Relaxed point defects in Ti3Ge2Fe5 (R-3m)

Each is one defect in a periodic cell, named by the atoms that it adds and removes. Nearby atoms may have rearranged, and its site needn't be the most stable one. Unless it was free, the lattice is the bulk crystal's, which may come from another functional.

One interstitial O atom (Fe35Ge14OTi21), relaxed in r2SCAN with the lattice free:
71
Lattice="4.0813 4.6777 8.4026 6.1246 -1.1916 -8.3914 -0.0343 0.0194 -25.2021" pbc="T T T"
Fe 4.069 0.015 -27.679
Ge 6.097 1.182 -26.868
Fe 8.14 2.347 -26.06
Ti 4.064 0.021 -25.18
Fe 6.111 1.202 -24.358
Ge 8.234 2.293 -23.68
Ge 6.114 -1.154 -23.498
Fe 4.075 0.03 -22.653
Fe 10.166 3.496 -22.655
Ti 2.008 1.194 -21.91
Ti 6.128 1.229 -21.891
O 6.97 3.025 -21.589
Fe 6.115 -1.159 -20.992
Fe 4.013 2.377 -21.01
Fe 8.375 2.215 -20.812
Ti 0.013 0.023 -20.06
Ti 4.074 0.025 -20.087
Ti 6.057 3.554 -20.03
Fe 2.027 1.199 -19.328
Fe 6.118 1.17 -19.283
Ge 6.107 -1.175 -18.473
Ge 4.058 2.361 -18.477
Ge 8.169 2.339 -18.411
Fe -0.006 0.029 -17.599
Fe 4.06 0.016 -17.631
Fe 6.101 3.534 -17.598
Ti 2.025 1.173 -16.812
Ti 6.111 1.173 -16.789
Fe 6.069 -1.149 -16.002
Fe 4.093 2.346 -15.987
Fe 8.159 2.352 -15.95
Ge 4.063 0.012 -15.127
Ge 6.111 3.53 -15.11
Fe 2.033 1.211 -14.264
Fe 6.109 1.19 -14.261
Ti 6.074 -1.148 -13.513
Ti 4.088 2.346 -13.484
Ti 8.158 2.352 -13.494
Fe 4.066 0.003 -12.591
Fe 6.123 3.528 -12.588
Ti 2.048 1.161 -11.664
Ti 6.117 1.178 -11.671
Fe 6.108 -1.169 -10.916
Fe 4.118 2.329 -10.875
Fe 8.159 2.343 -10.922
Ge 4.079 0.001 -10.062
Ge 6.119 3.518 -10.062
Fe 2.035 1.183 -9.217
Fe 6.123 1.164 -9.203
Ti 4.082 2.346 -8.382
Ti 8.149 2.344 -8.393
Fe 4.07 -0.021 -7.556
Fe 6.106 3.518 -7.56
Ge 2.019 1.221 -6.74
Ge 6.106 1.155 -6.705
Fe 4.071 2.338 -5.853
Fe 8.132 2.336 -5.864
Ti 4.056 -0.046 -5.09
Ti 6.106 3.514 -5.105
Fe 2.008 1.211 -4.205
Fe 6.11 1.154 -4.195
Ti 4.072 2.338 -3.29
Ti 8.151 2.332 -3.294
Fe 6.113 3.499 -2.538
Ge 2.038 1.187 -1.669
Fe 4.07 2.343 -0.834
Ti 0.021 0.02 -0.011
Ti 6.095 3.523 -0.025
Fe 2.037 1.176 0.832
Ge 4.04 2.344 1.654
Fe 5.91 3.634 2.333
